Relaxed structures from a DFT study of ZnEt2 adsorbed on bare MgO(100)

They can include metastable forms and reference structures, such as a clean host or a free molecule. Learned potentials proposed many of the starting structures, and made any amorphous part.

A slab (C4H10Mg48O48Zn), relaxed in r2SCAN+rVV10 with the first 32 atoms held:
111
Lattice="11.8655 0 0 0 11.8655 0 0 0 28" pbc="T T F"
O 1.464 1.476 5
O 4.431 1.476 5
O 7.397 1.476 5
O 10.364 1.476 5
Mg 2.948 2.96 5.04
Mg 5.915 2.96 5.04
Mg 8.881 2.96 5.04
Mg 11.847 2.96 5.04
O 1.464 4.442 5
O 4.431 4.442 5
O 7.397 4.442 5
O 10.364 4.442 5
Mg 2.948 5.926 5.04
Mg 5.915 5.926 5.04
Mg 8.881 5.926 5.04
Mg 11.847 5.926 5.04
O 1.464 7.408 5
O 4.431 7.408 5
O 7.397 7.408 5
O 10.364 7.408 5
Mg 2.948 8.892 5.04
Mg 5.915 8.892 5.04
Mg 8.881 8.892 5.04
Mg 11.847 8.892 5.04
O 1.464 10.375 5
O 4.431 10.375 5
O 7.397 10.375 5
O 10.364 10.375 5
Mg 2.948 11.859 5.04
Mg 5.915 11.859 5.04
Mg 8.881 11.859 5.04
Mg 11.847 11.859 5.04
Mg 1.465 1.474 7.114
Mg 4.428 1.474 7.118
Mg 7.397 1.482 7.134
Mg 10.367 1.474 7.118
O 2.945 2.957 7.111
O 5.921 2.964 7.135
O 8.874 2.964 7.135
O 11.85 2.957 7.111
Mg 1.465 4.444 7.112
Mg 4.428 4.443 7.117
Mg 7.397 4.435 7.12
Mg 10.367 4.444 7.117
O 2.946 5.931 7.112
O 5.925 5.919 7.131
O 8.87 5.919 7.131
O 11.849 5.931 7.112
Mg 1.465 7.411 7.117
Mg 4.429 7.41 7.12
Mg 7.397 7.408 7.125
Mg 10.366 7.41 7.12
O 2.949 8.893 7.119
O 5.915 8.89 7.122
O 8.88 8.89 7.122
O 11.846 8.893 7.119
Mg 1.465 10.374 7.118
Mg 4.431 10.376 7.121
Mg 7.397 10.377 7.122
Mg 10.364 10.376 7.122
O 2.947 11.855 7.115
O 5.917 11.861 7.125
O 8.878 11.861 7.125
O 11.848 11.855 7.116
O 1.465 1.477 9.231
O 4.414 1.466 9.222
O 10.38 1.467 9.224
Mg 5.852 2.943 9.233
Mg 8.943 2.943 9.23
Mg 2.935 2.962 9.188
Mg 11.86 2.962 9.188
O 1.465 4.443 9.231
O 4.415 4.452 9.193
O 10.38 4.451 9.192
Mg 2.942 5.925 9.194
Mg 5.891 5.939 9.21
Mg 8.903 5.939 9.21
Mg 11.853 5.925 9.194
O 1.464 7.409 9.235
O 4.428 7.412 9.24
O 7.397 7.403 9.245
O 10.366 7.412 9.239
Mg 2.946 8.893 9.202
Mg 5.913 8.895 9.204
Mg 8.881 8.895 9.204
Mg 11.848 8.893 9.202
O 1.465 10.375 9.238
O 4.431 10.374 9.24
O 7.397 10.377 9.242
O 10.364 10.374 9.24
Mg 2.944 11.858 9.198
Mg 5.91 11.856 9.209
Mg 8.884 11.857 9.209
Mg 11.851 11.858 9.198
O 7.398 1.49 9.27
O 7.397 4.438 9.366
H 4.809 2.936 11.383
H 9.992 2.987 11.401
Zn 7.397 3.594 11.448
H 9.919 5.535 11.639
H 4.838 5.481 11.66
C 5.525 3.435 12.046
C 9.268 3.481 12.059
C 4.95 4.784 12.497
C 9.817 4.849 12.486
H 5.592 2.767 12.914
H 9.213 2.826 12.937
H 10.81 4.779 12.943
H 3.957 4.687 12.95
H 5.59 5.273 13.236
H 9.166 5.339 13.215

A slab (C4H10Mg48O48Zn), relaxed in r2SCAN+rVV10 with the first 32 atoms held:
111
Lattice="11.8655 0 0 0 11.8655 0 0 0 28" pbc="T T F"
O 1.464 1.476 5
O 4.431 1.476 5
O 7.397 1.476 5
O 10.364 1.476 5
Mg 2.948 2.96 5.04
Mg 5.915 2.96 5.04
Mg 8.881 2.96 5.04
Mg 11.847 2.96 5.04
O 1.464 4.442 5
O 4.431 4.442 5
O 7.397 4.442 5
O 10.364 4.442 5
Mg 2.948 5.926 5.04
Mg 5.915 5.926 5.04
Mg 8.881 5.926 5.04
Mg 11.847 5.926 5.04
O 1.464 7.408 5
O 4.431 7.408 5
O 7.397 7.408 5
O 10.364 7.408 5
Mg 2.948 8.892 5.04
Mg 5.915 8.892 5.04
Mg 8.881 8.892 5.04
Mg 11.847 8.892 5.04
O 1.464 10.375 5
O 4.431 10.375 5
O 7.397 10.375 5
O 10.364 10.375 5
Mg 2.948 11.859 5.04
Mg 5.915 11.859 5.04
Mg 8.881 11.859 5.04
Mg 11.847 11.859 5.04
Mg 1.468 1.476 7.114
Mg 4.432 1.476 7.118
Mg 7.395 1.476 7.117
Mg 10.362 1.476 7.112
O 2.951 2.958 7.115
O 5.914 2.96 7.119
O 8.875 2.958 7.112
O 11.847 2.957 7.111
Mg 1.467 4.44 7.118
Mg 4.43 4.442 7.121
Mg 7.395 4.441 7.12
Mg 10.363 4.439 7.12
O 2.946 5.929 7.124
O 5.916 5.926 7.122
O 8.888 5.936 7.132
O 11.841 5.932 7.138
Mg 1.459 7.408 7.135
Mg 4.429 7.409 7.122
Mg 7.398 7.409 7.125
Mg 10.372 7.407 7.12
O 2.945 8.89 7.124
O 5.916 8.891 7.122
O 8.888 8.88 7.132
O 11.842 8.886 7.133
Mg 1.468 10.379 7.117
Mg 4.431 10.376 7.121
Mg 7.396 10.377 7.12
Mg 10.362 10.379 7.116
O 2.951 11.859 7.116
O 5.914 11.858 7.119
O 8.875 11.86 7.111
O 11.849 11.861 7.11
Mg 11.845 0.006 9.188
O 1.464 1.476 9.231
O 4.431 1.476 9.238
O 7.397 1.476 9.235
O 10.363 1.476 9.23
Mg 11.847 2.945 9.187
Mg 2.948 2.957 9.198
Mg 5.912 2.958 9.202
Mg 8.88 2.952 9.193
O 1.475 4.424 9.214
O 4.432 4.443 9.239
O 7.393 4.44 9.24
O 10.349 4.425 9.202
Mg 0.004 5.862 9.243
Mg 2.95 5.921 9.209
Mg 5.91 5.925 9.204
Mg 8.866 5.901 9.21
O 4.43 7.409 9.241
O 7.404 7.408 9.246
Mg 2.95 8.896 9.209
Mg 5.912 8.893 9.205
Mg 8.868 8.914 9.213
Mg -0.001 8.959 9.221
O 1.473 10.393 9.224
O 4.432 10.375 9.24
O 7.395 10.378 9.239
O 10.356 10.392 9.191
Mg 2.949 11.862 9.198
Mg 5.913 11.86 9.202
Mg 8.882 11.863 9.193
O 1.453 7.414 9.266
O 10.37 7.408 9.373
H 11.599 4.75 11.297
Zn 11.248 7.411 11.427
H 11.731 10.018 11.438
H 9.184 9.847 11.614
H 2.026 5.755 11.878
C 11.716 5.58 11.998
C 11.253 9.271 12.081
C 9.854 9.759 12.477
C 1.25 5.551 12.623
H 10.968 5.365 12.774
H 9.873 10.749 12.946
H 0.021 9.236 12.975
H 1.49 4.583 13.074
H 9.371 9.081 13.185
H 1.362 6.309 13.402

A slab (C4H10Mg48O48Zn), relaxed in r2SCAN+rVV10 with the first 32 atoms held:
111
Lattice="11.8655 0 0 0 11.8655 0 0 0 28" pbc="T T F"
O 1.464 1.476 5
O 4.431 1.476 5
O 7.397 1.476 5
O 10.364 1.476 5
Mg 2.948 2.96 5.04
Mg 5.915 2.96 5.04
Mg 8.881 2.96 5.04
Mg 11.847 2.96 5.04
O 1.464 4.442 5
O 4.431 4.442 5
O 7.397 4.442 5
O 10.364 4.442 5
Mg 2.948 5.926 5.04
Mg 5.915 5.926 5.04
Mg 8.881 5.926 5.04
Mg 11.847 5.926 5.04
O 1.464 7.408 5
O 4.431 7.408 5
O 7.397 7.408 5
O 10.364 7.408 5
Mg 2.948 8.892 5.04
Mg 5.915 8.892 5.04
Mg 8.881 8.892 5.04
Mg 11.847 8.892 5.04
O 1.464 10.375 5
O 4.431 10.375 5
O 7.397 10.375 5
O 10.364 10.375 5
Mg 2.948 11.859 5.04
Mg 5.915 11.859 5.04
Mg 8.881 11.859 5.04
Mg 11.847 11.859 5.04
O 5.907 0.001 7.137
Mg 1.464 1.481 7.123
Mg 4.431 1.476 7.115
Mg 7.397 1.472 7.125
Mg 10.364 1.476 7.118
O 2.956 2.952 7.137
O 5.91 2.955 7.123
O 8.881 2.961 7.117
O 11.848 2.959 7.12
Mg 1.467 4.44 7.125
Mg 4.427 4.442 7.125
Mg 7.404 4.449 7.113
Mg 10.367 4.443 7.12
O 2.948 5.925 7.12
O 5.916 5.926 7.117
O 8.882 5.927 7.118
O 11.847 5.926 7.119
Mg 1.463 7.406 7.119
Mg 4.431 7.409 7.118
Mg 7.398 7.411 7.12
Mg 10.364 7.409 7.119
O 2.946 8.891 7.117
O 5.914 8.893 7.12
O 8.881 8.892 7.118
O 11.845 8.89 7.118
Mg 1.457 10.368 7.111
Mg 4.436 10.375 7.123
Mg 7.395 10.377 7.125
Mg 10.361 10.374 7.119
O 2.952 11.862 7.121
O 8.88 11.859 7.12
O 11.846 11.856 7.117
O 1.464 1.462 9.226
O 7.399 1.489 9.231
O 10.365 1.476 9.237
Mg 5.954 2.999 9.175
Mg 8.889 2.961 9.2
Mg 11.845 2.958 9.204
O 1.458 4.448 9.234
O 4.444 4.444 9.231
O 10.365 4.442 9.238
O 7.407 4.452 9.232
Mg 2.95 5.928 9.202
Mg 5.916 5.935 9.2
Mg 8.884 5.929 9.2
Mg 11.847 5.925 9.202
O 1.465 7.408 9.237
O 4.431 7.41 9.237
O 7.397 7.41 9.238
O 10.364 7.409 9.238
Mg 2.945 8.883 9.198
Mg 5.913 8.89 9.204
Mg 8.88 8.892 9.201
Mg 11.843 8.888 9.2
O 1.456 10.366 9.232
O 4.417 10.375 9.226
O 7.403 10.369 9.234
O 10.363 10.375 9.237
Mg 2.908 11.818 9.169
Mg 8.883 11.861 9.202
Mg 11.838 11.856 9.198
O 4.432 1.477 9.314
Mg 2.927 2.978 9.267
Mg 5.933 11.838 9.267
Zn 4.409 1.455 11.434
H 2.695 3.541 11.409
H 6.501 11.614 11.406
H 1.255 1.496 11.901
H 4.465 10.168 11.912
C 5.7 0.094 12.076
C 3.041 2.739 12.077
C 1.81 2.037 12.672
C 5.005 10.73 12.679
H 6.259 0.614 12.865
H 3.556 3.296 12.87
H 1.115 2.74 13.144
H 5.711 10.04 13.154
H 2.093 1.308 13.436
H 4.275 11.013 13.442

The free adsorbate (C4H10Zn), relaxed in r2SCAN+rVV10:
15
C4H10Zn
Zn 0.5 0.502 -0.233
C -2.229 1.401 0.302
C -0.897 1.83 -0.326
H -2.988 2.185 0.225
H -2.639 0.512 -0.183
H -2.12 1.163 1.362
H -0.534 2.744 0.157
H -1.049 2.096 -1.378
C 1.362 -2.27 0.103
C 1.878 -0.845 -0.132
H 0.693 -2.596 -0.696
H 2.179 -2.997 0.152
H 0.805 -2.352 1.038
H 2.575 -0.565 0.666
H 2.464 -0.807 -1.057
